Relaxed surfaces of CoBr2 (Pnnm)

Miller indices refer to the conventional cell with roughly a = 6.0 Å, b = 6.3 Å, c = 3.6 Å. A slab's termination, or an adsorbate's site, needn't be the most stable one. Unless it was free, the lattice is the bulk crystal's, which may come from another functional.

A (211) slab (20 Br and 10 Co atoms), relaxed in r2SCAN+rVV10:
30
Lattice="7.3211 0 0 3.3579 8.7403 0 0 0 23.624" pbc="T T F"
Br 3.404 2.985 6.531
Br 7.172 2.148 7.207
Br 6.484 7.936 7.313
Br 2.783 7.226 7.502
Co 2.065 1.333 7.695
Co 3.147 4.903 7.926
Co 8.143 7.395 9.061
Br 5.077 4.712 9.306
Br 8.504 4.844 9.27
Co 6.882 2.85 9.629
Br 5.093 1.051 9.907
Br 1.521 1.248 10.053
Br 6.842 7.208 11.249
Br 3.295 7.055 11.596
Co 3.358 0.944 11.812
Co 5.037 5.315 11.812
Br 6.778 3.574 12.028
Br 3.231 3.421 12.375
Br 5.194 0.641 13.571
Br 1.623 0.838 13.717
Co 3.191 7.779 13.995
Br 4.996 5.917 14.318
Br 8.89 5.785 14.353
Co 1.93 3.234 14.563
Co 6.927 5.726 15.698
Co 4.651 0.556 15.929
Br 7.291 3.403 16.122
Br 3.59 2.693 16.311
Br 10.223 8.481 16.417
Br 6.67 7.645 17.093

A (011) slab (16 Br and 8 Co atoms), relaxed in r2SCAN+rVV10 with the first 8 atoms held:
24
Lattice="5.8368 0 0 0 7.3211 0 0 0 25.9475" pbc="T T F"
Co 0 3.358 11.347
Co 2.918 7.018 11.347
Br 1.331 1.478 12.432
Br 1.588 5.138 12.432
Br 4.506 3.257 13.516
Br 4.249 6.917 13.516
Co 0 1.376 14.6
Co 2.918 5.037 14.6
Br 3.944 2.775 6.766
Br 4.812 6.436 6.766
Co 3.71 0.79 8.111
Co 5.045 4.451 8.111
Br 1.158 3.451 9.07
Br 1.761 7.111 9.07
Br 4.394 1.462 10.336
Br 4.362 5.122 10.336
Br 1.443 3.273 15.611
Br 1.475 6.933 15.611
Br 4.679 1.283 16.878
Br 4.076 4.944 16.878
Co 0.791 0.283 17.836
Co 2.127 3.944 17.837
Br 1.893 1.959 19.181
Br 1.025 5.619 19.181

A (101) slab (64 Br and 32 Co atoms), relaxed in r2SCAN+rVV10 with the first 32 atoms held:
96
Lattice="6.9697 0 0 0 25.0092 0 0 0 27.6469" pbc="T T F"
Br 4.089 1.042 12.522
Br 0.605 2.085 12.522
Br 4.089 7.294 12.522
Br 0.605 8.337 12.522
Br 4.089 13.546 12.522
Br 0.605 14.589 12.522
Br 4.089 19.798 12.522
Br 0.605 20.841 12.522
Co 6.245 0 13.39
Co 2.76 3.126 13.39
Co 6.245 6.252 13.39
Co 2.76 9.378 13.39
Co 6.245 12.505 13.39
Co 2.76 15.631 13.39
Co 6.245 18.757 13.39
Co 2.76 21.883 13.39
Br 4.915 4.168 14.257
Br 1.43 5.211 14.257
Br 4.915 10.42 14.257
Br 1.43 11.463 14.257
Br 4.915 16.672 14.257
Br 1.43 17.715 14.257
Br 4.915 22.925 14.257
Br 1.43 23.968 14.257
Br 6.171 1.042 15.712
Br 2.686 2.085 15.712
Br 6.171 7.294 15.712
Br 2.686 8.337 15.712
Br 6.171 13.546 15.712
Br 2.686 14.589 15.712
Br 6.171 19.798 15.712
Br 2.686 20.841 15.712
Br 4.158 22.893 6.989
Br 0.674 23.999 6.989
Co 6.069 22.982 8.429
Co 2.584 23.91 8.429
Br 2.974 1.192 8.838
Br 6.379 2.51 8.824
Br 2.894 19.374 8.824
Br 6.459 20.691 8.838
Br 2.796 7.089 8.927
Br 6.318 8.674 8.924
Br 2.833 13.209 8.924
Br 6.281 14.794 8.927
Co 4.802 7.373 10.237
Co 1.385 8.546 10.239
Co 4.87 13.337 10.239
Co 1.317 14.51 10.237
Co 4.914 1.222 10.263
Co 1.43 20.661 10.263
Co 0.705 3.463 10.568
Co 4.19 18.42 10.568
Br 2.693 22.753 10.557
Br 6.177 24.139 10.557
Br 6.369 5.477 10.901
Br 2.884 16.406 10.901
Br 2.957 4.072 10.991
Br 2.957 10.216 10.953
Br 6.442 11.667 10.953
Br 6.442 17.811 10.991
Co 4.836 9.325 16.632
Co 1.352 12.559 16.632
Co 4.741 3.09 16.69
Co 1.344 6.251 16.657
Co 4.829 15.632 16.657
Co 1.256 18.793 16.69
Co 4.688 22.051 16.795
Co 1.204 24.841 16.795
Br 0.01 4.169 17.301
Br 3.494 17.714 17.301
Br 0.035 10.452 17.384
Br 3.52 11.431 17.384
Br 6.964 22.854 17.43
Br 3.479 24.038 17.43
Br 3.5 5.179 17.496
Br 0.015 16.704 17.496
Br 1.206 7.181 18.937
Br 4.691 14.702 18.937
Br 4.694 2.184 19.01
Br 4.734 8.502 18.974
Br 1.249 13.382 18.974
Br 1.209 19.699 19.01
Br 1.243 0.841 19.063
Br 4.727 21.042 19.062
Co 6.968 2.808 19.298
Co 3.484 19.075 19.299
Co 6.217 10.263 19.692
Co 2.732 11.621 19.692
Co 2.64 5.457 19.826
Co 6.125 16.426 19.826
Br 1.13 4.006 21.005
Br 1.292 10.176 20.965
Br 4.777 11.707 20.965
Br 4.615 17.877 21.005
Br 4.446 5.677 21.193
Br 0.962 16.206 21.192
